Relaxed surfaces of Ta2CuGa3 (P63/mmc)

Miller indices refer to the conventional cell with roughly a = 5.1 Å, c = 8.0 Å. A slab's termination, or an adsorbate's site, needn't be the most stable one. Unless it was free, the lattice is the bulk crystal's, which may come from another functional.

A (10-10) slab (6 Cu, 18 Ga and 12 Ta atoms), relaxed in r2SCAN:
36
Lattice="5.0532 0 0 0 7.9375 0 0 0 28.0287" pbc="T T F"
Cu 0 4.008 7.888
Ga 1.258 6.063 8.05
Ga 3.795 6.063 8.05
Ga 0 1.723 8.539
Ta 2.527 3.407 9.021
Ta 2.527 0.514 9.093
Ga 2.527 5.912 10.273
Ta 0 7.416 10.378
Ta 0 4.489 10.45
Ga 1.216 2.002 11.005
Ga 3.837 2.002 11.005
Cu 2.527 0.004 11.824
Cu 2.527 3.979 11.863
Ga 1.241 5.968 12.581
Ga 3.813 5.968 12.581
Ta 0 0.536 13.267
Ga 2.527 1.984 13.294
Ta 0 3.446 13.283
Ga 0 5.953 14.734
Ta 2.527 7.415 14.745
Ta 2.527 4.505 14.762
Ga 1.286 1.999 15.448
Ga 3.767 1.999 15.448
Cu 0 0.01 16.165
Cu 0 3.973 16.205
Ga 1.311 5.971 17.024
Ga 3.743 5.971 17.024
Ta 2.527 0.52 17.579
Ta 2.527 3.448 17.651
Ga 0 1.943 17.755
Ta 0 4.483 18.936
Ta 0 7.375 19.007
Ga 2.527 5.692 19.49
Ga 1.268 2.094 19.979
Ga 3.785 2.094 19.979
Cu 2.527 0.039 20.141

A (10-10) slab (6 Cu, 18 Ga and 12 Ta atoms), relaxed in r2SCAN with the first 12 atoms held:
36
Lattice="5.0532 0 0 0 7.9375 0 0 0 27.2845" pbc="T T F"
Cu 2.527 0 11.826
Cu 2.527 3.969 11.826
Ga 1.238 5.953 12.57
Ga 3.816 5.953 12.57
Ta 0 0.531 13.285
Ga 2.527 1.984 13.315
Ta 0 3.438 13.285
Ta 2.527 4.499 14.744
Ga 0 5.953 14.714
Ta 2.527 7.407 14.744
Ga 1.289 1.984 15.458
Ga 3.764 1.984 15.458
Cu 0 4.046 7.765
Cu 0 7.861 7.765
Ga 1.317 5.953 7.93
Ga 3.736 5.953 7.93
Ga 0 1.984 8.688
Ta 2.527 0.511 9.015
Ta 2.527 3.458 9.015
Ga 2.527 5.953 10.229
Ta 0 4.502 10.442
Ta 0 7.404 10.442
Ga 1.228 1.984 11.021
Ga 3.825 1.984 11.021
Cu 0 3.971 16.18
Cu 0 7.935 16.18
Ga 1.314 5.953 16.992
Ga 3.74 5.953 16.992
Ta 2.527 0.495 17.692
Ga 0 1.984 17.693
Ta 2.527 3.474 17.692
Ta 0 4.511 18.944
Ta 0 7.396 18.944
Ga 2.527 5.953 19.417
Ga 1.275 1.984 19.848
Ga 3.778 1.984 19.848

A (11-20) slab (10 Cu, 30 Ga and 20 Ta atoms), relaxed in r2SCAN:
60
Lattice="7.9375 0 0 0 8.7525 0 0 0 27.4818" pbc="T T F"
Ga 1.984 3.988 7.505
Ga 5.953 4.765 7.505
Ga 1.984 1.501 8.329
Ga 5.953 7.252 8.329
Cu 0 0 8.748
Cu 3.969 0 8.748
Ta 4.437 2.989 8.857
Ta 7.469 2.989 8.857
Ta 0.468 5.764 8.857
Ta 3.501 5.764 8.857
Ga 5.953 0.793 9.708
Ga 1.984 7.959 9.708
Ga 1.984 3.534 9.961
Ga 5.953 5.219 9.961
Ta 0.52 1.451 11.215
Ta 3.449 1.451 11.215
Ga 5.953 2.876 11.218
Ga 1.984 5.877 11.218
Ta 4.489 7.301 11.215
Ta 7.417 7.301 11.215
Cu 0 4.376 11.275
Cu 3.969 4.376 11.275
Ga 5.953 0.706 12.382
Ga 1.984 8.047 12.382
Ga 1.984 3.63 12.523
Ga 5.953 5.122 12.523
Cu 0 0 13.741
Cu 3.969 0 13.741
Ga 1.984 1.482 13.741
Ta 4.504 2.886 13.741
Ta 7.403 2.886 13.741
Ta 0.535 5.867 13.741
Ta 3.434 5.867 13.741
Ga 5.953 7.271 13.741
Ga 1.984 3.63 14.959
Ga 5.953 5.122 14.959
Ga 5.953 0.706 15.099
Ga 1.984 8.047 15.099
Cu 0 4.376 16.207
Cu 3.969 4.376 16.207
Ta 0.52 1.451 16.267
Ta 3.449 1.451 16.267
Ga 5.953 2.876 16.263
Ga 1.984 5.877 16.263
Ta 4.489 7.301 16.267
Ta 7.417 7.301 16.267
Ga 1.984 3.534 17.521
Ga 5.953 5.219 17.521
Ga 5.953 0.793 17.774
Ga 1.984 7.959 17.774
Ta 4.437 2.989 18.625
Ta 7.469 2.989 18.625
Ta 0.468 5.764 18.625
Ta 3.501 5.764 18.625
Cu 0 0 18.734
Cu 3.969 0 18.734
Ga 1.984 1.501 19.153
Ga 5.953 7.252 19.153
Ga 1.984 3.988 19.977
Ga 5.953 4.765 19.977

A (10-11) slab (12 Cu, 36 Ga and 24 Ta atoms), relaxed in r2SCAN:
72
Lattice="9.4095 0 0 -2.7138 9.7353 0 0 0 26.3971" pbc="T T F"
Ga 1.508 1.794 7.523
Ga -0.475 8.987 7.526
Cu 6.527 9.679 7.769
Ga 0.928 4.099 7.939
Ga 0.206 6.714 7.945
Ga 7.976 4.848 8.188
Ta 3.566 3.635 8.618
Ta 2.249 8.479 8.614
Ga 5.834 1.609 8.748
Ga 4.469 6.513 8.761
Cu 3.416 0.948 9.123
Ta 8.472 2.277 9.063
Ta 7.074 7.303 9.065
Cu 2.029 5.819 9.31
Ga 1.118 0.311 9.737
Ta 6.055 4.314 9.796
Ta 4.801 9.206 9.778
Ta 1.56 2.977 10.452
Ta 0.174 7.996 10.452
Ga 5.001 0.083 10.999
Ga 4.288 2.496 11.004
Ga 3.613 4.951 11.015
Ga 2.977 7.388 11.009
Cu 6.668 1.89 11.249
Ga -0.951 3.741 11.349
Ga -1.585 6.046 11.35
Cu 5.337 6.702 11.256
Ga 9.028 1.176 11.576
Ga 6.986 8.532 11.578
Ta 2.422 0.672 12.243
Ta 1.053 5.54 12.274
Ta 5.796 4.236 12.785
Ta 4.422 9.104 12.821
Ga 2.989 3.5 12.928
Ga 1.656 8.285 12.92
Cu 0.624 2.826 13.198
Cu -0.712 7.641 13.199
Ga 7.665 2.182 13.477
Ga 6.332 6.967 13.469
Ta 4.898 1.363 13.576
Ta 3.525 6.231 13.612
Ta -1.141 4.927 14.123
Ta 0.203 0.059 14.154
Ga 2.335 1.935 14.819
Ga 0.293 9.291 14.821
Ga 1.497 4.421 15.047
Ga 0.862 6.726 15.048
Cu 3.984 3.765 15.141
Cu 2.653 8.577 15.148
Ga 7.034 0.649 15.399
Ga 6.344 3.079 15.388
Ga 5.707 5.516 15.382
Ga 5.033 7.971 15.393
Ta -0.263 2.471 15.945
Ta -1.648 7.49 15.945
Ta 4.519 1.261 16.619
Ta 3.266 6.153 16.601
Ga 1.507 0.421 16.66
Cu 7.291 4.648 17.087
Ta 2.247 3.164 17.332
Ta 0.848 8.191 17.334
Cu 5.905 9.52 17.274
Ga 4.852 3.954 17.636
Ga 3.487 8.858 17.649
Ta 7.072 1.988 17.783
Ta 5.755 6.832 17.779
Ga 1.345 5.619 18.209
Ga -0.295 3.753 18.452
Ga -1.017 6.368 18.458
Cu 2.794 0.788 18.628
Ga 0.387 1.48 18.871
Ga -1.597 8.673 18.874

A (20-21) slab (10 Cu, 30 Ga and 20 Ta atoms), relaxed in r2SCAN with the first 20 atoms held:
60
Lattice="5.0532 0 0 2.5266 16.4671 0 0 0 24.9546" pbc="T T F"
Ta 5.053 6.365 10.684
Cu 2.527 2.663 11.176
Ta 2.527 15.428 11.669
Ga 3.816 8.6 12.041
Ga 6.291 8.6 12.041
Ta 5.053 11.214 12.02
Ga 2.527 0.354 12.084
Cu 2.527 6.489 12.231
Ta 5.053 1.764 12.441
Ga 1.238 4.378 12.421
Ga 3.816 4.378 12.421
Ga 2.527 12.624 12.378
Ta 5.053 14.017 12.793
Cu 2.527 10.315 13.286
Ta 5.053 6.613 13.778
Ta 2.527 2.399 14.13
Ga 2.527 8.007 14.193
Ga 3.816 16.252 14.15
Ga 6.291 16.252 14.15
Cu 2.527 14.141 14.34
Ga 5.053 1.474 7.546
Ta 2.527 0.138 7.689
Ga 3.725 9.679 7.675
Ga 6.381 9.679 7.675
Ga 5.053 13.904 7.844
Ga 1.246 5.461 8.068
Ga 3.807 5.461 8.068
Cu 5.053 7.596 8.122
Ta 2.527 12.289 8.057
Ta 2.527 2.856 8.396
Ta 2.527 15.151 8.674
Cu 5.053 11.52 8.865
Ta 2.527 7.757 9.55
Ga 1.209 0.959 9.914
Ga 3.844 0.959 9.914
Ta 5.053 3.526 9.914
Ga 5.053 9.223 9.933
Cu 5.053 15.301 10.139
Ga 2.527 5.027 10.213
Ta 2.527 10.611 10.303
Ga 3.792 13.195 10.293
Ga 6.314 13.195 10.293
Ta 5.053 9.46 14.448
Ga 5.053 3.752 14.514
Ga 3.844 12.012 14.574
Ga 6.262 12.012 14.574
Ta 2.527 5.243 14.915
Cu 5.053 1.457 15.562
Ta 5.053 14.318 15.798
Ta 2.527 10.128 16.128
Cu 5.053 5.34 16.33
Ta 2.527 0.711 16.394
Ga 1.274 7.433 16.392
Ga 3.779 7.433 16.392
Ga 2.527 15.571 16.599
Ga 1.329 3.283 16.778
Ga 3.724 3.283 16.778
Ta 2.527 12.887 16.782
Cu 5.053 9.378 17.068
Ga 5.053 11.749 17.072

A (21-30) slab (14 Cu, 42 Ga and 28 Ta atoms), relaxed in r2SCAN:
84
Lattice="7.9375 0 0 0 13.3696 0 0 0 25.9271" pbc="T T F"
Ga 1.984 10.925 7.342
Ga 5.953 5.453 7.6
Ga 1.984 4.664 7.696
Ta 4.511 12.292 7.79
Ta 7.395 12.292 7.79
Ga 5.953 8.003 7.882
Ga 5.953 1.425 7.96
Cu 3.979 9.549 8.059
Cu 7.927 9.549 8.059
Ga 1.984 13.177 8.392
Ta 0.469 6.652 8.736
Ta 3.5 6.652 8.736
Ga 1.984 2.452 9.03
Ga 5.953 10.379 9.057
Ta 4.486 3.867 9.194
Ta 7.42 3.867 9.194
Ga 1.984 8.961 9.174
Cu 0.035 0.999 9.549
Cu 3.933 0.999 9.549
Ga 5.953 6.335 9.931
Ga 5.953 12.892 9.99
Ga 1.984 4.694 10.217
Ta 0.498 11.465 10.213
Ta 3.471 11.465 10.213
Ga 5.953 1.935 10.681
Ta 4.496 8.58 10.796
Ta 7.41 8.58 10.796
Ga 1.984 0.508 10.962
Ga 1.984 7.195 11.037
Cu 3.973 5.715 11.364
Cu 7.934 5.715 11.364
Ga 5.953 4.271 11.594
Ga 5.953 10.969 11.568
Ta 0.532 2.86 11.823
Ta 3.436 2.86 11.823
Ga 1.984 9.547 11.755
Ta 4.499 13.365 12.404
Ta 7.408 13.365 12.404
Ga 5.953 6.699 12.5
Ga 1.984 11.982 12.647
Ga 1.984 5.269 12.773
Cu 0 10.505 12.964
Cu 3.969 10.505 12.964
Ga 5.953 2.371 13.154
Ga 5.953 9.027 13.28
Ga 1.984 0.94 13.427
Ta 0.53 7.644 13.523
Ta 3.439 7.644 13.523
Ta 4.501 4.78 14.104
Ta 7.405 4.78 14.104
Ga 5.953 11.463 14.172
Ga 1.984 3.369 14.333
Ga 1.984 10.04 14.36
Cu 0.004 1.925 14.563
Cu 3.965 1.925 14.563
Ga 5.953 0.445 14.89
Ga 5.953 7.132 14.965
Ta 0.527 12.43 15.131
Ta 3.442 12.43 15.131
Ga 1.984 5.705 15.246
Ga 5.953 2.945 15.71
Ta 4.467 9.544 15.714
Ta 7.439 9.544 15.714
Ga 1.984 8.117 15.937
Ga 1.984 1.304 15.996
Cu 4.004 6.641 16.378
Cu 7.902 6.641 16.378
Ta 0.517 3.773 16.733
Ta 3.451 3.773 16.733
Ga 5.953 12.048 16.753
Ga 5.953 5.188 16.897
Ga 1.984 10.631 16.87
Ta 4.438 0.988 17.191
Ta 7.468 0.988 17.191
Ga 5.953 7.833 17.535
Cu 0.01 11.461 17.868
Cu 3.958 11.461 17.868
Ga 1.984 6.215 17.967
Ga 1.984 13.006 18.045
Ta 0.542 8.718 18.137
Ta 3.426 8.718 18.137
Ga 5.953 2.976 18.231
Ga 1.984 2.186 18.327
Ga 5.953 10.084 18.585

A (11-21) slab (10 Cu, 30 Ga and 20 Ta atoms), relaxed in r2SCAN with the first 21 atoms held:
60
Lattice="8.7525 0 0 4.3762 8.3299 0 0 0 26.9135" pbc="T T F"
Ta 2.917 1.743 11.502
Cu 8.752 2.249 11.663
Ta 5.835 2.755 11.824
Ga 9.497 8.313 12.241
Ga 10.241 4.14 12.265
Ga 5.12 8.297 12.29
Ta 5.835 5.525 12.706
Cu 8.752 6.031 12.867
Ta 11.67 6.537 13.028
Ga 3.632 3.765 13.445
Ga 8.008 3.749 13.493
Ga 7.264 7.922 13.469
Ta 7.294 0.977 13.91
Cu 4.376 1.483 14.071
Ta 1.459 1.988 14.232
Ga 5.12 7.546 14.648
Ga 5.865 3.374 14.673
Ga 9.497 7.531 14.697
Ta 10.211 4.759 15.114
Cu 4.376 5.264 15.275
Ta 7.294 5.77 15.436
Ga 9.14 1.366 7.454
Ga 10.249 5.972 7.455
Ta 5.811 7.092 8.163
Cu 8.54 7.439 8.202
Ga 2.867 1.207 8.303
Ga 8.118 5.04 8.383
Ga 3.639 5.249 8.384
Ta 11.786 7.938 8.458
Ta 7.375 2.447 9.266
Cu 4.275 2.978 9.281
Ta 10.23 3.486 9.463
Ga 5.152 0.777 9.618
Ga 5.875 4.823 9.712
Ga 0.861 0.784 9.853
Ta 10.252 6.27 10.37
Cu 4.387 6.744 10.526
Ta 7.251 7.281 10.615
Ga 3.639 4.501 11.047
Ga 8.026 4.586 10.969
Ga 7.25 0.359 11.09
Ga 11.62 7.148 15.843
Ga 3.605 2.927 15.946
Ga 8.036 3.011 15.885
Ta 2.854 0.25 16.309
Cu 8.766 0.769 16.403
Ta 5.854 1.242 16.632
Ga 5.254 6.739 17.095
Ga 1.481 2.705 17.286
Ga 9.536 6.694 17.335
Ta 5.85 4.063 17.421
Cu 8.596 4.51 17.696
Ta 3.033 5.057 17.682
Ta 11.811 7.862 18.437
Ga 7.817 2.166 18.498
Ga 3.878 2.426 18.488
Cu 4.193 0.094 18.643
Ga 7.246 6.33 18.681
Ta 1.423 0.45 18.777
Ga 4.772 6.154 19.503

A (20-21) slab (20 Cu, 60 Ga and 40 Ta atoms), relaxed in r2SCAN:
120
Lattice="10.1065 0 0 2.5266 16.4671 0 0 0 25.4472" pbc="T T F"
Ga 10.107 1.231 7.893
Cu 10.106 3.61 7.871
Ga 5.054 1.528 8.067
Ga 11.433 9.695 8.145
Ta 2.575 0.131 8.187
Ta 7.532 0.132 8.186
Ga 3.723 9.679 8.172
Ga 6.384 9.68 8.179
Ga 8.781 9.697 8.151
Ga 5.062 13.901 8.343
Ga 10.098 13.908 8.338
Ga 1.308 5.554 8.462
Ga 8.798 5.554 8.463
Ta 2.527 12.29 8.548
Ta 7.579 12.287 8.545
Ga 3.833 5.465 8.617
Ga 6.273 5.464 8.617
Cu 5.054 7.608 8.623
Cu 10.107 7.617 8.625
Ta 2.476 2.862 8.872
Ta 7.629 2.862 8.872
Ta 2.528 15.135 9.153
Ta 7.579 15.165 9.179
Cu 5.054 11.517 9.355
Cu 10.106 11.534 9.351
Ta 2.52 7.746 10.029
Ta 7.586 7.748 10.026
Ga 1.21 0.967 10.394
Ga 3.84 0.978 10.417
Ga 6.266 0.977 10.417
Ga 8.897 0.967 10.393
Ta 5.053 3.541 10.434
Ga 5.051 9.228 10.428
Ga 10.108 9.246 10.409
Ta 10.107 3.503 10.524
Cu 5.049 15.305 10.63
Cu 10.111 15.307 10.631
Ga 2.511 5.007 10.701
Ga 7.596 5.009 10.702
Ta 2.526 10.604 10.793
Ta 7.58 10.604 10.793
Ga 3.793 13.191 10.786
Ga 6.314 13.193 10.785
Ga 8.845 13.197 10.784
Ga 11.367 13.195 10.785
Ta 10.107 6.346 11.201
Ta 5.053 6.354 11.219
Cu 2.532 2.672 11.72
Cu 7.574 2.673 11.719
Ta 2.526 15.431 12.161
Ta 7.581 15.43 12.171
Ga 3.817 8.587 12.513
Ga 6.29 8.588 12.511
Ga 8.867 8.59 12.49
Ga 11.346 8.59 12.491
Ta 5.054 11.205 12.534
Ta 10.107 11.205 12.522
Ga 2.523 0.347 12.585
Ga 7.583 0.346 12.586
Cu 2.513 6.489 12.723
Cu 7.593 6.489 12.724
Ta 5.053 1.773 12.913
Ta 10.106 1.773 12.925
Ga 3.817 4.39 12.936
Ga 6.29 4.391 12.934
Ga 2.523 12.632 12.861
Ga 7.583 12.631 12.862
Ga 1.239 4.388 12.957
Ga 8.867 4.389 12.956
Ta 5.052 14.015 13.276
Ta 10.107 14.014 13.286
Cu 2.533 10.305 13.728
Cu 7.574 10.306 13.727
Ta 5.054 6.624 14.229
Ta 10.106 6.632 14.246
Ta 2.526 2.374 14.655
Ta 7.58 2.374 14.654
Ga 2.511 7.969 14.746
Ga 7.596 7.971 14.746
Ga 3.788 16.248 14.664
Ga 6.319 16.252 14.663
Ga 8.84 16.255 14.661
Ga 11.373 16.251 14.662
Cu 2.522 14.139 14.816
Cu 7.584 14.141 14.817
Ta 10.106 9.475 14.923
Ga 10.105 3.733 15.039
Ga 5.056 3.75 15.019
Ta 5.054 9.437 15.013
Ga 3.841 12.001 15.03
Ga 6.267 12.001 15.03
Ga 8.897 12.011 15.053
Ga 11.316 12.011 15.054
Ta 2.52 5.23 15.421
Ta 7.587 5.232 15.418
Cu 10.107 1.444 16.096
Cu 5.053 1.461 16.092
Ta 5.054 14.281 16.268
Ta 10.105 14.311 16.294
Ta 2.477 10.116 16.575
Ta 7.631 10.116 16.575
Cu 5.053 5.37 16.824
Cu 10.106 5.361 16.822
Ga 3.834 7.514 16.83
Ga 6.274 7.513 16.83
Ta 2.527 0.692 16.902
Ta 7.58 0.688 16.899
Ga 1.308 7.424 16.984
Ga 8.798 7.425 16.985
Ga 2.535 15.537 17.109
Ga 7.571 15.544 17.104
Ga 1.326 3.281 17.296
Ga 3.723 3.298 17.268
Ga 6.383 3.299 17.275
Ga 8.78 3.283 17.302
Ta 2.575 12.846 17.261
Ta 7.531 12.847 17.26
Ga 5.053 11.45 17.38
Cu 10.107 9.368 17.576
Ga 10.106 11.747 17.554
